Relaxed structures from a DFT study of an adlayer of SiF on Mo(111)

They can include metastable forms and reference structures, such as a clean host or a free molecule. Learned potentials proposed many of the starting structures, and made any amorphous part.

A slab (F7Mo84Si7), relaxed in rev-vdW-DF2 with the first 42 atoms held:
98
Lattice="11.7814 0 0 -5.8907 10.203 0 0 0 27.5" pbc="T T F"
Mo 9.257 0.486 6
Mo 1.683 1.943 6
Mo 5.891 3.401 6
Mo -1.683 4.859 6
Mo 2.525 6.316 6
Mo 6.732 7.774 6
Mo -0.841 9.231 6
Mo 6.732 0.972 6.909
Mo -0.841 2.429 6.909
Mo 3.366 3.887 6.909
Mo 7.574 5.344 6.909
Mo 0 6.802 6.909
Mo 4.208 8.26 6.909
Mo -3.366 9.717 6.909
Mo 0 0 7.818
Mo 4.208 1.458 7.818
Mo 8.415 2.915 7.818
Mo 0.842 4.373 7.818
Mo 5.049 5.83 7.818
Mo -2.525 7.288 7.818
Mo 1.683 8.745 7.818
Mo 9.257 0.486 8.727
Mo 1.683 1.943 8.727
Mo 5.891 3.401 8.727
Mo -1.683 4.859 8.727
Mo 2.525 6.316 8.727
Mo 6.732 7.774 8.727
Mo -0.841 9.231 8.727
Mo 6.732 0.972 9.636
Mo -0.841 2.429 9.636
Mo 3.366 3.887 9.636
Mo 7.574 5.344 9.636
Mo 0 6.802 9.636
Mo 4.208 8.26 9.636
Mo -3.366 9.717 9.636
Mo 0 0 10.545
Mo 4.208 1.458 10.545
Mo 8.415 2.915 10.545
Mo 0.842 4.373 10.545
Mo 5.049 5.83 10.545
Mo -2.525 7.288 10.545
Mo 1.683 8.745 10.545
Mo 9.257 0.491 11.467
Mo 1.688 1.945 11.466
Mo 5.893 3.394 11.478
Mo -1.685 4.857 11.477
Mo 2.529 6.318 11.465
Mo 6.729 7.778 11.479
Mo -0.842 9.226 11.468
Mo 6.734 0.965 12.385
Mo -0.837 2.422 12.374
Mo 3.362 3.888 12.371
Mo 7.569 5.344 12.383
Mo 0.002 6.806 12.377
Mo 4.203 8.254 12.369
Mo -3.361 9.72 12.365
Mo 0 0.007 13.316
Mo 4.216 1.445 13.326
Mo 8.398 2.919 13.333
Mo 0.834 4.371 13.304
Mo 5.072 5.824 13.323
Mo -2.545 7.279 13.332
Mo 1.675 8.756 13.307
Mo 9.264 0.468 14.106
Mo 1.688 1.935 14.117
Mo 5.866 3.404 14.109
Mo -1.691 4.872 14.1
Mo 2.528 6.319 14.111
Mo 6.72 7.785 14.112
Mo -0.855 9.229 14.112
Mo 3.34 3.888 15.117
Mo 4.223 8.248 15.131
Mo -0.836 2.436 15.172
Mo -0.012 6.798 15.151
Mo -3.403 9.722 15.159
Mo 6.688 0.993 15.281
Mo 7.551 5.391 15.344
Mo 8.422 2.896 15.838
Mo 0.034 0.06 15.926
Mo 4.19 1.403 15.927
Mo 0.886 4.376 15.86
Mo 5.033 5.855 15.923
Mo -2.554 7.314 15.931
Mo 1.687 8.737 15.855
Si 9.124 0.508 16.639
Si -0.727 9.283 16.646
Si 1.601 2.022 16.677
Si 6.035 3.417 16.67
Si -1.788 4.792 16.654
Si 2.384 6.366 16.661
Si 6.767 7.701 16.709
F 10.33 0.22 17.814
F 2.851 1.774 17.831
F 3.65 6.074 17.797
F -1.546 8.382 17.843
F -1.407 4.917 18.234
F 5.654 3.386 18.253
F 6.591 8.033 18.294

A slab (F8Mo84Si8), relaxed in rev-vdW-DF2 with the first 42 atoms held:
100
Lattice="11.7814 0 0 -5.8907 10.203 0 0 0 27.5" pbc="T T F"
Mo 9.257 0.486 6
Mo 1.683 1.943 6
Mo 5.891 3.401 6
Mo -1.683 4.859 6
Mo 2.525 6.316 6
Mo 6.732 7.774 6
Mo -0.841 9.231 6
Mo 6.732 0.972 6.909
Mo -0.841 2.429 6.909
Mo 3.366 3.887 6.909
Mo 7.574 5.344 6.909
Mo 0 6.802 6.909
Mo 4.208 8.26 6.909
Mo -3.366 9.717 6.909
Mo 0 0 7.818
Mo 4.208 1.458 7.818
Mo 8.415 2.915 7.818
Mo 0.842 4.373 7.818
Mo 5.049 5.83 7.818
Mo -2.525 7.288 7.818
Mo 1.683 8.745 7.818
Mo 9.257 0.486 8.727
Mo 1.683 1.943 8.727
Mo 5.891 3.401 8.727
Mo -1.683 4.859 8.727
Mo 2.525 6.316 8.727
Mo 6.732 7.774 8.727
Mo -0.841 9.231 8.727
Mo 6.732 0.972 9.636
Mo -0.841 2.429 9.636
Mo 3.366 3.887 9.636
Mo 7.574 5.344 9.636
Mo 0 6.802 9.636
Mo 4.208 8.26 9.636
Mo -3.366 9.717 9.636
Mo 0 0 10.545
Mo 4.208 1.458 10.545
Mo 8.415 2.915 10.545
Mo 0.842 4.373 10.545
Mo 5.049 5.83 10.545
Mo -2.525 7.288 10.545
Mo 1.683 8.745 10.545
Mo 9.261 0.488 11.473
Mo 1.68 1.945 11.464
Mo 5.898 3.396 11.469
Mo -1.682 4.858 11.461
Mo 2.533 6.314 11.468
Mo 6.729 7.771 11.478
Mo -0.849 9.233 11.476
Mo -0.839 2.424 12.348
Mo 6.74 0.967 12.369
Mo 3.378 3.872 12.373
Mo 7.58 5.338 12.39
Mo -0.016 6.795 12.361
Mo 4.194 8.261 12.378
Mo -3.385 9.732 12.388
Mo 0.003 0.004 13.341
Mo 4.195 1.446 13.32
Mo 8.43 2.917 13.327
Mo 0.855 4.395 13.307
Mo 5.061 5.826 13.323
Mo -2.548 7.296 13.32
Mo 1.678 8.727 13.306
Mo 9.233 0.47 14.129
Mo 1.699 1.966 14.134
Mo 5.927 3.361 14.115
Mo -1.673 4.857 14.12
Mo 2.493 6.302 14.098
Mo 6.702 7.806 14.099
Mo -0.86 9.244 14.09
Mo 6.736 0.945 15.129
Mo -0.748 2.522 15.053
Mo 3.355 3.922 15.13
Mo 0.005 6.797 15.175
Mo 4.19 8.233 15.213
Mo 7.569 5.33 15.258
Mo -3.368 9.732 15.342
Mo 5.048 5.78 15.827
Mo -2.554 7.278 15.809
Mo 4.203 1.467 15.903
Mo 1.597 8.635 15.893
Mo 11.678 0.121 15.974
Mo 8.515 2.855 15.97
Mo 0.829 4.363 15.987
Si 6.04 3.466 16.635
Si 9.069 0.285 16.708
Si 1.775 1.739 16.676
Si -1.901 4.982 16.669
Si 2.669 6.359 16.683
Si 6.744 7.878 16.659
Si -0.985 9.163 16.692
Si 10.46 1.933 17.455
F 5.217 2.544 17.806
F 1.513 2.986 17.809
F -0.61 4.81 17.789
F 2.344 9.62 17.912
F 2.372 6.098 18.263
F 6.575 7.744 18.271
F -0.768 9.27 18.299
F -0.99 2.274 18.985

A slab (F8Mo84Si8), relaxed in rev-vdW-DF2 with the first 42 atoms held:
100
Lattice="11.7814 0 0 -5.8907 10.203 0 0 0 27.5" pbc="T T F"
Mo 9.257 0.486 6
Mo 1.683 1.943 6
Mo 5.891 3.401 6
Mo -1.683 4.859 6
Mo 2.525 6.316 6
Mo 6.732 7.774 6
Mo -0.841 9.231 6
Mo 6.732 0.972 6.909
Mo -0.841 2.429 6.909
Mo 3.366 3.887 6.909
Mo 7.574 5.344 6.909
Mo 0 6.802 6.909
Mo 4.208 8.26 6.909
Mo -3.366 9.717 6.909
Mo 0 0 7.818
Mo 4.208 1.458 7.818
Mo 8.415 2.915 7.818
Mo 0.842 4.373 7.818
Mo 5.049 5.83 7.818
Mo -2.525 7.288 7.818
Mo 1.683 8.745 7.818
Mo 9.257 0.486 8.727
Mo 1.683 1.943 8.727
Mo 5.891 3.401 8.727
Mo -1.683 4.859 8.727
Mo 2.525 6.316 8.727
Mo 6.732 7.774 8.727
Mo -0.841 9.231 8.727
Mo 6.732 0.972 9.636
Mo -0.841 2.429 9.636
Mo 3.366 3.887 9.636
Mo 7.574 5.344 9.636
Mo 0 6.802 9.636
Mo 4.208 8.26 9.636
Mo -3.366 9.717 9.636
Mo 0 0 10.545
Mo 4.208 1.458 10.545
Mo 8.415 2.915 10.545
Mo 0.842 4.373 10.545
Mo 5.049 5.83 10.545
Mo -2.525 7.288 10.545
Mo 1.683 8.745 10.545
Mo 9.261 0.485 11.472
Mo 1.685 1.943 11.463
Mo 5.899 3.4 11.476
Mo -1.678 4.856 11.463
Mo 2.53 6.318 11.472
Mo 6.726 7.773 11.471
Mo -0.853 9.235 11.472
Mo -0.84 2.428 12.342
Mo 6.743 0.967 12.372
Mo 3.373 3.876 12.374
Mo 7.582 5.353 12.387
Mo -0.013 6.789 12.362
Mo 4.202 8.254 12.381
Mo -3.386 9.722 12.393
Mo 0.001 0.004 13.334
Mo 4.204 1.455 13.317
Mo 8.427 2.898 13.321
Mo 0.866 4.394 13.315
Mo 5.049 5.821 13.329
Mo -2.546 7.298 13.314
Mo 1.669 8.735 13.31
Mo 9.241 0.467 14.124
Mo 1.68 1.96 14.121
Mo 5.932 3.399 14.114
Mo -1.667 4.861 14.125
Mo 2.499 6.29 14.103
Mo 6.697 7.797 14.124
Mo -0.852 9.225 14.081
Mo -0.766 2.524 15.047
Mo 6.73 0.953 15.207
Mo 3.378 3.953 15.196
Mo 7.567 5.287 15.158
Mo 0 6.788 15.19
Mo 4.174 8.207 15.171
Mo -3.364 9.716 15.331
Mo 4.22 1.48 15.809
Mo -2.578 7.269 15.814
Mo 5.008 5.846 15.919
Mo 1.593 8.626 15.9
Mo 11.689 0.086 15.967
Mo 8.554 2.849 15.957
Mo 0.816 4.355 15.998
Si 1.811 1.755 16.647
Si 6.74 7.974 16.64
Si 9.088 0.263 16.7
Si 5.93 3.211 16.657
Si -1.935 4.995 16.688
Si 2.576 6.321 16.713
Si -0.964 9.216 16.682
Si 10.502 1.893 17.45
F 1.489 2.958 17.812
F -0.612 4.8 17.78
F 6.1 6.971 17.843
F 2.4 9.571 17.911
F 6.003 3.659 18.222
F 2.393 6.177 18.324
F -0.814 9.232 18.301
F -0.99 2.257 18.983

A slab (F8Mo84Si8), relaxed in rev-vdW-DF2 with the first 42 atoms held:
100
Lattice="11.7814 0 0 -5.8907 10.203 0 0 0 27.5" pbc="T T F"
Mo 9.257 0.486 6
Mo 1.683 1.943 6
Mo 5.891 3.401 6
Mo -1.683 4.859 6
Mo 2.525 6.316 6
Mo 6.732 7.774 6
Mo -0.841 9.231 6
Mo 6.732 0.972 6.909
Mo -0.841 2.429 6.909
Mo 3.366 3.887 6.909
Mo 7.574 5.344 6.909
Mo 0 6.802 6.909
Mo 4.208 8.26 6.909
Mo -3.366 9.717 6.909
Mo 0 0 7.818
Mo 4.208 1.458 7.818
Mo 8.415 2.915 7.818
Mo 0.842 4.373 7.818
Mo 5.049 5.83 7.818
Mo -2.525 7.288 7.818
Mo 1.683 8.745 7.818
Mo 9.257 0.486 8.727
Mo 1.683 1.943 8.727
Mo 5.891 3.401 8.727
Mo -1.683 4.859 8.727
Mo 2.525 6.316 8.727
Mo 6.732 7.774 8.727
Mo -0.841 9.231 8.727
Mo 6.732 0.972 9.636
Mo -0.841 2.429 9.636
Mo 3.366 3.887 9.636
Mo 7.574 5.344 9.636
Mo 0 6.802 9.636
Mo 4.208 8.26 9.636
Mo -3.366 9.717 9.636
Mo 0 0 10.545
Mo 4.208 1.458 10.545
Mo 8.415 2.915 10.545
Mo 0.842 4.373 10.545
Mo 5.049 5.83 10.545
Mo -2.525 7.288 10.545
Mo 1.683 8.745 10.545
Mo 9.256 0.49 11.47
Mo 1.681 1.942 11.463
Mo 5.891 3.396 11.479
Mo -1.684 4.867 11.48
Mo 2.53 6.308 11.472
Mo 6.732 7.775 11.463
Mo -0.841 9.233 11.476
Mo -3.365 9.716 12.348
Mo 6.736 0.957 12.382
Mo -0.839 2.436 12.376
Mo 3.357 3.861 12.384
Mo 7.558 5.354 12.389
Mo -0.001 6.817 12.367
Mo 4.22 8.251 12.354
Mo 11.757 0.003 13.317
Mo 4.2 1.446 13.338
Mo 8.408 2.926 13.322
Mo 0.847 4.369 13.314
Mo 5.058 5.812 13.321
Mo -2.531 7.298 13.328
Mo 1.694 8.738 13.311
Mo 9.291 0.462 14.103
Mo 1.659 1.936 14.131
Mo 5.865 3.358 14.104
Mo -1.696 4.917 14.098
Mo 2.525 6.308 14.078
Mo 6.72 7.787 14.129
Mo -0.807 9.221 14.132
Mo -3.471 9.744 15.057
Mo 6.764 0.958 15.205
Mo -0.864 2.412 15.176
Mo 0.019 6.792 15.197
Mo 4.214 8.265 15.164
Mo 3.391 3.872 15.289
Mo 7.616 5.34 15.289
Mo 8.415 2.917 15.808
Mo 0.823 4.37 15.815
Mo 5.072 5.821 15.821
Mo 1.83 8.729 15.909
Mo 4.13 1.306 15.99
Mo -2.537 7.452 15.981
Mo -5.872 10.198 15.997
Si 9.141 0.605 16.69
Si 1.784 2.173 16.681
Si 5.889 3.434 16.669
Si -1.684 4.912 16.667
Si 2.581 6.204 16.672
Si 6.754 7.519 16.681
Si -0.568 9.175 16.716
Si -2.69 9.576 17.48
F 0.865 1.242 17.791
F 6.228 8.725 17.786
F 0.597 8.915 17.93
F 9.536 0.455 18.262
F 5.794 3.146 18.268
F -1.698 4.965 18.291
F 2.496 6.332 18.29
F -3.165 9.672 19.006

A slab (F8Mo84Si8), relaxed in rev-vdW-DF2 with the first 42 atoms held:
100
Lattice="11.7814 0 0 -5.8907 10.203 0 0 0 27.5" pbc="T T F"
Mo 9.257 0.486 6
Mo 1.683 1.943 6
Mo 5.891 3.401 6
Mo -1.683 4.859 6
Mo 2.525 6.316 6
Mo 6.732 7.774 6
Mo -0.841 9.231 6
Mo 6.732 0.972 6.909
Mo -0.841 2.429 6.909
Mo 3.366 3.887 6.909
Mo 7.574 5.344 6.909
Mo 0 6.802 6.909
Mo 4.208 8.26 6.909
Mo -3.366 9.717 6.909
Mo 0 0 7.818
Mo 4.208 1.458 7.818
Mo 8.415 2.915 7.818
Mo 0.842 4.373 7.818
Mo 5.049 5.83 7.818
Mo -2.525 7.288 7.818
Mo 1.683 8.745 7.818
Mo 9.257 0.486 8.727
Mo 1.683 1.943 8.727
Mo 5.891 3.401 8.727
Mo -1.683 4.859 8.727
Mo 2.525 6.316 8.727
Mo 6.732 7.774 8.727
Mo -0.841 9.231 8.727
Mo 6.732 0.972 9.636
Mo -0.841 2.429 9.636
Mo 3.366 3.887 9.636
Mo 7.574 5.344 9.636
Mo 0 6.802 9.636
Mo 4.208 8.26 9.636
Mo -3.366 9.717 9.636
Mo 0 0 10.545
Mo 4.208 1.458 10.545
Mo 8.415 2.915 10.545
Mo 0.842 4.373 10.545
Mo 5.049 5.83 10.545
Mo -2.525 7.288 10.545
Mo 1.683 8.745 10.545
Mo 9.261 0.483 11.474
Mo 1.685 1.951 11.465
Mo 5.902 3.393 11.469
Mo -1.681 4.858 11.472
Mo 2.536 6.316 11.475
Mo 6.726 7.774 11.47
Mo -0.855 9.234 11.47
Mo -0.836 2.418 12.349
Mo 6.745 0.968 12.371
Mo 3.38 3.876 12.376
Mo 7.566 5.345 12.377
Mo -0.006 6.793 12.371
Mo 4.206 8.264 12.382
Mo -3.386 9.718 12.39
Mo 0.006 0.013 13.326
Mo 4.2 1.452 13.318
Mo 8.425 2.901 13.323
Mo 0.855 4.397 13.329
Mo 5.058 5.819 13.325
Mo -2.541 7.298 13.321
Mo 1.663 8.728 13.303
Mo 9.248 0.482 14.13
Mo 1.684 1.945 14.108
Mo 5.936 3.388 14.12
Mo -1.698 4.847 14.102
Mo 2.523 6.32 14.094
Mo 6.688 7.789 14.122
Mo -0.858 9.22 14.079
Mo -0.808 2.529 15.084
Mo 4.182 8.235 15.147
Mo 6.73 0.945 15.158
Mo 3.4 3.946 15.178
Mo 7.588 5.286 15.174
Mo -0.02 6.771 15.296
Mo -3.361 9.736 15.351
Mo 4.234 1.503 15.832
Mo -2.603 7.292 15.804
Mo 0.865 4.396 15.919
Mo 5.103 5.757 15.933
Mo 1.574 8.657 15.894
Mo 11.698 0.079 15.958
Mo 8.52 2.806 15.994
Si 1.771 1.793 16.625
Si 6.744 7.965 16.646
Si 9.133 0.211 16.708
Si 5.844 3.354 16.675
Si -1.774 5.038 16.686
Si 2.494 6.311 16.679
Si -0.95 9.199 16.691
Si 10.525 1.855 17.47
F 1.471 2.95 17.83
F 7.049 3.143 17.868
F 6.025 7.024 17.852
F 2.379 9.565 17.907
F -1.614 4.852 18.295
F 2.824 6.307 18.274
F -0.867 9.267 18.314
F -0.969 2.17 19.012

A slab (F10Mo84Si10), relaxed in rev-vdW-DF2 with the first 42 atoms held:
104
Lattice="11.7814 0 0 -5.8907 10.203 0 0 0 27.5" pbc="T T F"
Mo 9.257 0.486 6
Mo 1.683 1.943 6
Mo 5.891 3.401 6
Mo -1.683 4.859 6
Mo 2.525 6.316 6
Mo 6.732 7.774 6
Mo -0.841 9.231 6
Mo 6.732 0.972 6.909
Mo -0.841 2.429 6.909
Mo 3.366 3.887 6.909
Mo 7.574 5.344 6.909
Mo 0 6.802 6.909
Mo 4.208 8.26 6.909
Mo -3.366 9.717 6.909
Mo 0 0 7.818
Mo 4.208 1.458 7.818
Mo 8.415 2.915 7.818
Mo 0.842 4.373 7.818
Mo 5.049 5.83 7.818
Mo -2.525 7.288 7.818
Mo 1.683 8.745 7.818
Mo 9.257 0.486 8.727
Mo 1.683 1.943 8.727
Mo 5.891 3.401 8.727
Mo -1.683 4.859 8.727
Mo 2.525 6.316 8.727
Mo 6.732 7.774 8.727
Mo -0.841 9.231 8.727
Mo 6.732 0.972 9.636
Mo -0.841 2.429 9.636
Mo 3.366 3.887 9.636
Mo 7.574 5.344 9.636
Mo 0 6.802 9.636
Mo 4.208 8.26 9.636
Mo -3.366 9.717 9.636
Mo 0 0 10.545
Mo 4.208 1.458 10.545
Mo 8.415 2.915 10.545
Mo 0.842 4.373 10.545
Mo 5.049 5.83 10.545
Mo -2.525 7.288 10.545
Mo 1.683 8.745 10.545
Mo 9.257 0.498 11.46
Mo 1.68 1.938 11.463
Mo 5.884 3.396 11.481
Mo -1.678 4.861 11.491
Mo 2.52 6.311 11.465
Mo 6.735 7.765 11.462
Mo -0.836 9.238 11.471
Mo -3.359 9.72 12.344
Mo 6.73 0.968 12.384
Mo -0.839 2.433 12.371
Mo 3.362 3.867 12.393
Mo 7.574 5.338 12.373
Mo 0.001 6.811 12.368
Mo 4.208 8.255 12.355
Mo 4.195 1.449 13.348
Mo 8.41 2.931 13.326
Mo 0.844 4.367 13.316
Mo 5.027 5.811 13.31
Mo -2.515 7.277 13.32
Mo 1.705 8.762 13.305
Mo 5.868 10.189 13.303
Mo 9.264 0.479 14.097
Mo 1.671 1.95 14.124
Mo 5.881 3.372 14.123
Mo 2.512 6.3 14.089
Mo 6.747 7.764 14.088
Mo -0.831 9.229 14.12
Mo -1.686 4.889 14.179
Mo -0.86 2.368 15.11
Mo 0.067 6.838 15.127
Mo -3.491 9.687 15.066
Mo 7.531 5.385 15.177
Mo 4.249 8.271 15.22
Mo 6.77 1.002 15.255
Mo 3.378 3.858 15.368
Mo 5.024 5.815 15.788
Mo 8.45 2.978 15.915
Mo 0.781 4.36 15.911
Mo 1.827 8.782 15.889
Mo -5.86 10.171 15.921
Mo 4.132 1.302 15.965
Mo -2.457 7.341 15.996
Si 9.145 0.554 16.673
Si 1.797 2.141 16.672
Si 5.772 3.222 16.683
Si 2.606 6.168 16.663
Si 6.675 7.665 16.675
Si -0.606 9.23 16.677
Si -1.209 3.537 17.369
Si 8.717 5.171 17.397
Si -0.73 5.937 17.376
Si -2.745 9.52 17.46
F 0.89 1.184 17.761
F 0.566 8.915 17.869
F 9.726 0.429 18.19
F 2.483 6.525 18.24
F 5.925 3.423 18.285
F 6.578 7.717 18.296
F -1.012 2.99 18.868
F 8.14 5.264 18.891
F -0.338 6.381 18.87
F -3.181 9.662 18.99

A slab (F10Mo84Si10), relaxed in rev-vdW-DF2 with the first 42 atoms held:
104
Lattice="11.7814 0 0 -5.8907 10.203 0 0 0 27.5" pbc="T T F"
Mo 9.257 0.486 6
Mo 1.683 1.943 6
Mo 5.891 3.401 6
Mo -1.683 4.859 6
Mo 2.525 6.316 6
Mo 6.732 7.774 6
Mo -0.841 9.231 6
Mo 6.732 0.972 6.909
Mo -0.841 2.429 6.909
Mo 3.366 3.887 6.909
Mo 7.574 5.344 6.909
Mo 0 6.802 6.909
Mo 4.208 8.26 6.909
Mo -3.366 9.717 6.909
Mo 0 0 7.818
Mo 4.208 1.458 7.818
Mo 8.415 2.915 7.818
Mo 0.842 4.373 7.818
Mo 5.049 5.83 7.818
Mo -2.525 7.288 7.818
Mo 1.683 8.745 7.818
Mo 9.257 0.486 8.727
Mo 1.683 1.943 8.727
Mo 5.891 3.401 8.727
Mo -1.683 4.859 8.727
Mo 2.525 6.316 8.727
Mo 6.732 7.774 8.727
Mo -0.841 9.231 8.727
Mo 6.732 0.972 9.636
Mo -0.841 2.429 9.636
Mo 3.366 3.887 9.636
Mo 7.574 5.344 9.636
Mo 0 6.802 9.636
Mo 4.208 8.26 9.636
Mo -3.366 9.717 9.636
Mo 0 0 10.545
Mo 4.208 1.458 10.545
Mo 8.415 2.915 10.545
Mo 0.842 4.373 10.545
Mo 5.049 5.83 10.545
Mo -2.525 7.288 10.545
Mo 1.683 8.745 10.545
Mo 9.258 0.494 11.459
Mo 1.684 1.939 11.459
Mo 5.886 3.397 11.481
Mo -1.681 4.859 11.488
Mo 2.521 6.313 11.47
Mo 6.731 7.764 11.459
Mo -0.834 9.242 11.469
Mo -3.363 9.713 12.334
Mo 6.731 0.967 12.389
Mo -0.84 2.436 12.367
Mo 3.359 3.871 12.395
Mo 7.565 5.345 12.371
Mo 0.004 6.81 12.368
Mo 4.221 8.25 12.361
Mo 4.205 1.463 13.346
Mo 8.409 2.92 13.319
Mo 0.847 4.37 13.314
Mo 5.028 5.809 13.325
Mo -2.514 7.283 13.305
Mo 1.701 8.762 13.307
Mo 5.872 10.188 13.29
Mo 9.274 0.485 14.104
Mo 1.666 1.966 14.114
Mo 5.868 3.38 14.137
Mo 2.525 6.295 14.103
Mo 6.742 7.756 14.129
Mo -0.826 9.218 14.126
Mo -1.689 4.893 14.17
Mo -3.455 9.72 14.997
Mo -0.855 2.373 15.1
Mo 7.545 5.353 15.113
Mo 0.065 6.839 15.124
Mo 4.225 8.271 15.165
Mo 6.766 1 15.258
Mo 3.402 3.9 15.397
Mo 8.442 2.972 15.903
Mo 0.776 4.377 15.908
Mo 5.015 5.825 15.888
Mo 1.812 8.784 15.889
Mo -5.827 10.124 15.928
Mo 4.114 1.295 15.964
Mo -2.485 7.318 16.01
Si 1.776 2.157 16.648
Si 9.148 0.544 16.668
Si 5.778 3.168 16.697
Si 2.554 6.176 16.686
Si 6.822 7.835 16.679
Si -0.676 9.227 16.678
Si -1.22 3.537 17.357
Si 8.706 5.157 17.376
Si -0.741 5.936 17.375
Si -2.874 9.435 17.438
F 0.913 1.227 17.778
F 5.991 6.835 17.787
F 0.497 8.919 17.865
F 9.745 0.415 18.179
F 5.913 3.443 18.29
F 2.472 6.574 18.257
F -1.027 2.989 18.857
F 8.13 5.263 18.873
F -0.358 6.369 18.876
F -3.272 9.621 18.979

A slab (F10Mo84Si10), relaxed in rev-vdW-DF2 with the first 42 atoms held:
104
Lattice="11.7814 0 0 -5.8907 10.203 0 0 0 27.5" pbc="T T F"
Mo 9.257 0.486 6
Mo 1.683 1.943 6
Mo 5.891 3.401 6
Mo -1.683 4.859 6
Mo 2.525 6.316 6
Mo 6.732 7.774 6
Mo -0.841 9.231 6
Mo 6.732 0.972 6.909
Mo -0.841 2.429 6.909
Mo 3.366 3.887 6.909
Mo 7.574 5.344 6.909
Mo 0 6.802 6.909
Mo 4.208 8.26 6.909
Mo -3.366 9.717 6.909
Mo 0 0 7.818
Mo 4.208 1.458 7.818
Mo 8.415 2.915 7.818
Mo 0.842 4.373 7.818
Mo 5.049 5.83 7.818
Mo -2.525 7.288 7.818
Mo 1.683 8.745 7.818
Mo 9.257 0.486 8.727
Mo 1.683 1.943 8.727
Mo 5.891 3.401 8.727
Mo -1.683 4.859 8.727
Mo 2.525 6.316 8.727
Mo 6.732 7.774 8.727
Mo -0.841 9.231 8.727
Mo 6.732 0.972 9.636
Mo -0.841 2.429 9.636
Mo 3.366 3.887 9.636
Mo 7.574 5.344 9.636
Mo 0 6.802 9.636
Mo 4.208 8.26 9.636
Mo -3.366 9.717 9.636
Mo 0 0 10.545
Mo 4.208 1.458 10.545
Mo 8.415 2.915 10.545
Mo 0.842 4.373 10.545
Mo 5.049 5.83 10.545
Mo -2.525 7.288 10.545
Mo 1.683 8.745 10.545
Mo 9.258 0.499 11.455
Mo 1.68 1.939 11.464
Mo 5.885 3.395 11.48
Mo -1.679 4.861 11.492
Mo 2.52 6.311 11.463
Mo 6.734 7.768 11.463
Mo -0.836 9.238 11.47
Mo -3.357 9.719 12.346
Mo 6.734 0.968 12.385
Mo -0.842 2.427 12.369
Mo 3.362 3.866 12.394
Mo 7.575 5.343 12.374
Mo -0.002 6.809 12.367
Mo 4.205 8.261 12.355
Mo 4.191 1.446 13.35
Mo 8.411 2.931 13.325
Mo 0.847 4.366 13.315
Mo 5.029 5.81 13.303
Mo -2.516 7.279 13.324
Mo 1.702 8.763 13.299
Mo 5.87 10.192 13.306
Mo 9.257 0.478 14.109
Mo 1.669 1.936 14.131
Mo 5.886 3.378 14.122
Mo 2.505 6.299 14.088
Mo 6.744 7.777 14.093
Mo -0.827 9.222 14.117
Mo -1.689 4.889 14.179
Mo -0.85 2.373 15.095
Mo 0.067 6.837 15.127
Mo -3.502 9.688 15.084
Mo 6.746 0.998 15.238
Mo 7.531 5.381 15.179
Mo 4.247 8.264 15.174
Mo 3.382 3.859 15.369
Mo 5.028 5.826 15.776
Mo 8.456 2.96 15.927
Mo 0.783 4.362 15.908
Mo 1.839 8.794 15.893
Mo 4.148 1.306 15.957
Mo -2.455 7.34 15.998
Mo 5.875 10.195 15.954
Si 9.105 0.585 16.667
Si 1.828 2.165 16.673
Si 5.774 3.242 16.682
Si 2.611 6.165 16.656
Si 6.696 7.629 16.667
Si -0.599 9.224 16.676
Si -1.21 3.526 17.363
Si 8.72 5.162 17.394
Si -0.729 5.929 17.375
Si -2.729 9.526 17.463
F 10.285 0.267 17.837
F 1 1.253 17.818
F 0.566 8.905 17.873
F 2.485 6.55 18.227
F 5.927 3.422 18.287
F 6.567 7.817 18.277
F -1.031 2.954 18.857
F 8.139 5.271 18.888
F -0.335 6.368 18.871
F -3.141 9.658 19.001
